Relaxed structures from a DFT study of the aqueous cleavage of the Si-C bond of Si(OH)3-CH2SiH3 (a cluster model of SiC or SiCO) by OH⁻ with N(CH3)4⁺; 3 further explicit waters, its parts already together

They can include metastable forms and fragments. Learned potentials proposed many of the starting structures.

The reactants' complex (5 C, 27 H, 1 N, 7 O and 2 Si atoms, singlet), relaxed in B3LYP-D4 in a continuum of water:
42
pbc="F F F"
O 0.994 -0.628 2.514
Si 1.363 -1.23 1.009
O -0.029 -2.025 0.543
O 1.807 -0.104 -0.035
C 2.692 -2.526 1.279
Si 3.339 -3.389 -0.244
O 0.641 2.11 2.743
C -2.477 0.777 1.148
N -2.36 1.289 -0.257
C -2.455 0.141 -1.216
C -1.035 1.97 -0.426
C -3.465 2.263 -0.53
O 1.078 -0.17 -2.513
O 2.28 2.35 0.604
O -0.168 -2.558 -2.187
H 0.825 0.341 2.595
H -0.097 -2.266 -0.41
H 1.247 2.322 1.984
H 2.312 -3.294 1.976
H 3.554 -2.045 1.777
H 4.009 -2.435 -1.168
H 2.248 -4.055 -1.007
H 4.336 -4.441 0.1
H 1.11 2.418 3.533
H -3.445 0.273 1.255
H -1.657 0.075 1.33
H -2.409 1.629 1.834
H -2.35 0.53 -2.235
H -1.65 -0.566 -0.993
H -3.433 -0.339 -1.088
H -0.241 1.245 -0.22
H -0.962 2.334 -1.458
H -0.982 2.806 0.28
H -3.376 3.097 0.177
H -4.424 1.749 -0.397
H -3.363 2.623 -1.561
H 1.355 -0.117 -1.533
H 0.407 0.519 -2.626
H 1.911 2.896 -0.105
H 2.101 1.384 0.326
H 0.483 -3.25 -2.378
H 0.288 -1.705 -2.417

The products' complex (5 C, 27 H, 1 N, 7 O and 2 Si atoms, singlet), relaxed in B3LYP-D4 in a continuum of water:
42
pbc="F F F"
O -0.027 -1.709 2.611
Si 0.069 -2.617 1.236
O 0.055 -4.19 1.785
O 1.624 -2.419 0.674
C 2.629 -0.444 -2.127
Si 2.894 0.999 -3.285
O -1.042 -2.297 0.152
C -1.07 1.691 1.594
N -0.246 1.97 0.374
C -0.366 3.418 0.006
C -0.736 1.122 -0.761
C 1.19 1.648 0.659
O -0.691 -2.33 -2.453
O -2.571 -0.994 3.363
O -3.273 -1.12 0.747
H -0.932 -1.474 2.93
H -0.006 -4.876 1.105
H 1.788 -1.636 0.129
H 3.335 -0.404 -1.282
H 2.77 -1.401 -2.655
H 2.705 2.292 -2.576
H 1.93 0.955 -4.417
H 4.268 0.988 -3.855
H -0.787 -2.315 -1.451
H -0.71 2.329 2.41
H -0.954 0.635 1.855
H -2.118 1.916 1.366
H 0.001 4.022 0.844
H 0.239 3.6 -0.891
H -1.421 3.64 -0.194
H -0.64 0.068 -0.477
H -0.128 1.341 -1.646
H -1.787 1.371 -0.949
H 1.521 2.26 1.506
H 1.783 1.877 -0.233
H 1.267 0.583 0.905
H 0.209 -2.016 -2.62
H 1.605 -0.415 -1.725
H -3.03 -1.685 3.862
H -2.952 -1.038 2.445
H -2.412 -1.597 0.491
H -3.983 -1.748 0.549

An intermediate (5 C, 27 H, 1 N, 7 O and 2 Si atoms, singlet), relaxed in B3LYP-D4 in a continuum of water:
42
pbc="F F F"
O -0.778 1.304 -3.609
Si -0.581 0.726 -2.017
O 0.919 -0.185 -2.532
O 0.4 1.646 -0.973
C -1.471 -0.855 -1.473
Si -2.511 -1.622 -2.816
O -1.999 1.694 -1.524
C 1.318 -1.682 3.385
N 1.124 -0.859 2.148
C 2.008 0.351 2.209
C -0.308 -0.425 2.053
C 1.479 -1.677 0.943
O -2.903 1.715 0.979
O 3.187 0.495 -1.368
O -0.436 3.128 1.185
H -0.064 0.99 -4.182
H 0.761 -1.08 -2.859
H 1.338 1.39 -0.953
H -0.756 -1.619 -1.13
H -2.149 -0.639 -0.631
H -1.686 -1.987 -4.001
H -3.179 -2.873 -2.355
H -3.583 -0.704 -3.284
H -1.924 2.625 -1.779
H 2.368 -1.992 3.436
H 1.057 -1.068 4.255
H 0.662 -2.559 3.325
H 1.855 0.941 1.3
H 3.05 0.016 2.277
H 1.734 0.936 3.095
H -0.427 0.181 1.15
H -0.551 0.167 2.943
H -0.94 -1.318 2.001
H 0.828 -2.559 0.919
H 1.324 -1.067 0.047
H 2.53 -1.978 1.024
H -3.745 2.192 0.965
H -2.608 1.677 0.021
H 3.672 1.055 -1.992
H 2.414 0.137 -1.89
H -0.096 2.623 0.408
H -1.335 2.758 1.298
